Relaxed crystal structures

Cs2Sn2Se3 (I213), relaxed in r2SCAN+rVV10:
{"group": "I2_13", "cell": {"a": 10.761}, "sites": [["Cs", "8a", 0.2269, 0.2269, 0.2269], ["Sn", "8a", 1.006, 1.006, 1.006], ["Se", "12b", 0.9579, 0, 0.25]]}

Na2Sn2Se3 (P-3m1), relaxed in r2SCAN+rVV10:
{"group": "P-3m1", "cell": {"a": 4.358, "c": 11.274}, "sites": [["Se", "1a", 0, 0, 0], ["Sn", "2d", "1/3", "2/3", 0.1482], ["Se", "2d", "1/3", "2/3", 0.6905], ["Na", "2d", "1/3", "2/3", 0.422]]}

Li2SnS3 (Cc), relaxed in r2SCAN+rVV10:
{"group": "Cc", "cell": {"a": 6.826, "b": 11.951, "c": 6.745, "beta": 107.94}, "sites": [["Sn", "4a", 0, 0.0892, 0], ["Li", "4a", 0.0306, 0.4131, 0.0221], ["Li", "4a", 0.014, 0.7456, 0.0226], ["S", "4a", 0.1413, 0.0813, 0.3854], ["S", "4a", 0.1388, 0.4178, 0.3965], ["S", "4a", 0.1465, 0.7533, 0.3925]]}

Li2SnS3 (Imm2), relaxed in r2SCAN+rVV10:
{"group": "Imm2", "cell": {"a": 11.882, "b": 3.896, "c": 5.631}, "sites": [["Sn", "2a", 0, 0, 0], ["Li", "4c", 0.3284, 0, 0.0341], ["S", "2b", 0, 0.5, 0.2753], ["S", "4c", 0.1671, 0, 0.7774]]}
